Relaxed structures: Pm-3n V3Ge(111) on P63/mmc Lu(0001)

1 cell of V3Ge(111) on 4 of Lu(0001), with [01-1] along [11-20]; the film is strained by +4.7% and +4.7% in the plane and −4.3% along its normal. The learned potential PET-MAD placed the film on the substrate, for up to three pairs of terminations. DFT then relaxed up to 6 Å on each side of the interface, with the rest of the substrate held and the rest of the film rigid, and the same atoms of each slab alone.

The interface (9 Ge, 20 Lu and 27 V atoms), relaxed in r2SCAN+rVV10:
56
Lattice="6.9997 0 0 -3.4998 6.0619 0 0 0 38.4" pbc="T T F"
Lu 1.747 1 7.454
Lu 5.247 1 7.454
Lu -0.003 4.031 7.454
Lu 3.497 4.031 7.454
Lu -0.003 2.021 10.079
Lu 3.497 2.021 10.079
Lu -1.753 5.052 10.079
Lu 1.747 5.052 10.079
Lu 1.75 1.01 12.793
Lu 5.25 1.01 12.793
Lu 0 4.041 12.793
Lu 3.5 4.041 12.793
Lu 0.072 1.987 15.481
Lu 3.497 2.105 15.481
Lu 1.684 5.012 15.483
Lu -1.749 5.054 15.521
Lu 5.253 1.02 17.924
Lu 2.021 0.982 18.385
Lu -0.162 3.831 18.38
Lu 3.394 4.302 18.381
V -0.193 1.276 20.282
V 4.256 2.247 20.274
V 1.179 5.618 20.278
Ge 1.749 3.048 20.658
V 2.739 0.463 21.342
V -0.984 3.482 21.336
V 3.485 5.192 21.336
Ge 5.246 1.027 22.245
V 0.893 1.478 22.634
V 3.531 3.092 22.634
V 0.817 4.569 22.636
Ge -1.754 5.067 23.349
V 3.409 1.032 23.987
V -0.829 2.616 23.985
V 2.663 5.495 23.986
Ge 1.746 3.047 24.62
V 0.843 0.564 25.285
V 4.349 3.508 25.284
V 0.046 5.069 25.284
Ge 5.245 1.026 25.94
V 2.646 1.479 26.563
V -0.061 3.051 26.564
V 2.653 4.61 26.565
Ge -1.754 5.066 27.235
V 0.089 1.018 27.909
V 4.325 2.624 27.907
V 0.818 5.495 27.905
Ge 1.742 3.045 28.462
V 2.581 0.619 29.212
V -0.777 3.531 29.211
V 3.427 4.982 29.211
Ge 5.245 1.023 29.762
V 0.787 1.494 30.335
V 3.561 2.982 30.331
V 0.877 4.653 30.334
Ge -1.757 5.06 31.009

The strained slab of Pm-3n V3Ge(111) alone (9 Ge and 27 V atoms), relaxed in r2SCAN+rVV10:
36
Lattice="6.9997 0 0 -3.4998 6.0619 0 0 0 24" pbc="T T F"
V -0.23 1.287 6.594
V 4.272 2.217 6.595
V 1.217 5.651 6.594
Ge 1.751 3.051 7.048
V -0.986 3.393 7.748
V 2.828 0.502 7.752
V 3.419 5.254 7.754
Ge 5.253 1.03 8.608
V 0.865 1.46 8.97
V 3.573 3.071 8.97
V 0.82 4.613 8.97
Ge -1.749 5.069 9.695
V 3.403 1.03 10.353
V -0.825 2.629 10.357
V 2.676 5.49 10.353
Ge 1.75 3.049 10.97
V 0.847 0.564 11.646
V 4.353 3.509 11.644
V 0.05 5.069 11.645
Ge 5.25 1.027 12.3
V 2.65 1.48 12.923
V -0.057 3.051 12.924
V 2.657 4.61 12.925
Ge -1.75 5.066 13.595
V 0.093 1.019 14.269
V 4.33 2.624 14.268
V 0.822 5.495 14.265
Ge 1.746 3.046 14.823
V 2.585 0.619 15.572
V -0.773 3.532 15.572
V 3.431 4.982 15.571
Ge 5.249 1.024 16.122
V 0.791 1.494 16.695
V 3.565 2.983 16.691
V 0.881 4.653 16.695
Ge -1.753 5.061 17.369

The interface (9 Ge, 20 Lu and 27 V atoms), relaxed in r2SCAN+rVV10:
56
Lattice="6.9997 0 0 -3.4998 6.0619 0 0 0 38.4" pbc="T T F"
Lu 1.747 1 7.675
Lu 5.247 1 7.675
Lu -0.003 4.031 7.675
Lu 3.497 4.031 7.675
Lu -0.003 2.021 10.3
Lu 3.497 2.021 10.3
Lu -1.753 5.052 10.3
Lu 1.747 5.052 10.3
Lu 1.75 1.01 13.014
Lu 5.25 1.01 13.014
Lu 0 4.041 13.014
Lu 3.5 4.041 13.014
Lu 3.419 1.994 15.706
Lu -1.683 4.999 15.704
Lu 1.766 5.138 15.703
Lu 0.001 2.023 15.776
Lu 3.503 4.046 18.306
Lu 1.696 0.686 18.565
Lu 4.996 1.228 18.568
Lu 0.316 4.158 18.567
Ge 0.003 2.023 20.205
V 2.73 2.588 20.689
V -1.844 4.1 20.69
V 2.623 5.446 20.692
Ge 3.503 0.003 21.076
V 0.902 0.387 21.872
V 5.139 2.065 21.875
V 0.974 3.617 21.872
Ge 3.505 4.045 22.656
V 5.284 0.024 23.129
V 2.597 1.532 23.129
V -0.866 4.513 23.129
Ge 0.005 2.024 23.824
V 4.425 2.467 24.476
V 1.678 4.038 24.476
V -2.588 5.631 24.475
Ge 3.504 0.004 25.13
V 6.107 0.466 25.792
V 1.804 2.027 25.793
V -0.899 3.584 25.794
Ge 3.504 4.044 26.459
V 1.644 0.003 27.049
V 4.433 1.616 27.049
V 0.937 4.456 27.047
Ge 0.004 2.024 27.742
V 2.565 2.474 28.433
V -1.669 4.018 28.437
V 2.614 5.64 28.436
Ge 3.505 0.002 28.784
V 1.045 0.491 29.702
V 5.153 1.893 29.7
V 0.81 3.685 29.703
Ge 3.502 4.041 30.325
V 2.908 1.454 30.8
V -0.956 4.81 30.796
V 1.569 5.846 30.798

The strained slab of Pm-3n V3Ge(111) alone (9 Ge and 27 V atoms), relaxed in r2SCAN+rVV10:
36
Lattice="6.9997 0 0 -3.4998 6.0619 0 0 0 24" pbc="T T F"
Ge 0.009 2.024 6.632
V 2.675 2.415 7.289
V -1.662 4.13 7.288
V 2.521 5.591 7.287
Ge 3.51 0.002 7.843
V 0.845 0.416 8.415
V 5.197 2.108 8.416
V 0.986 3.551 8.415
Ge 3.508 4.047 9.146
V 5.336 0.01 9.719
V 2.591 1.584 9.716
V -0.899 4.481 9.717
Ge 0.01 2.025 10.41
V 4.42 2.479 11.044
V 1.695 4.042 11.041
V -2.588 5.619 11.044
Ge 3.508 0.005 11.699
V 6.11 0.465 12.365
V 1.808 2.026 12.365
V -0.895 3.583 12.366
Ge 3.508 4.044 13.032
V 1.648 0.003 13.621
V 4.437 1.615 13.621
V 0.941 4.455 13.619
Ge 0.007 2.023 14.314
V 2.569 2.474 15.006
V -1.665 4.018 15.009
V 2.618 5.64 15.008
Ge 3.509 0.002 15.356
V 1.049 0.491 16.274
V 5.157 1.893 16.272
V 0.814 3.684 16.275
Ge 3.505 4.041 16.897
V 2.912 1.454 17.372
V -0.952 4.809 17.369
V 1.573 5.845 17.37
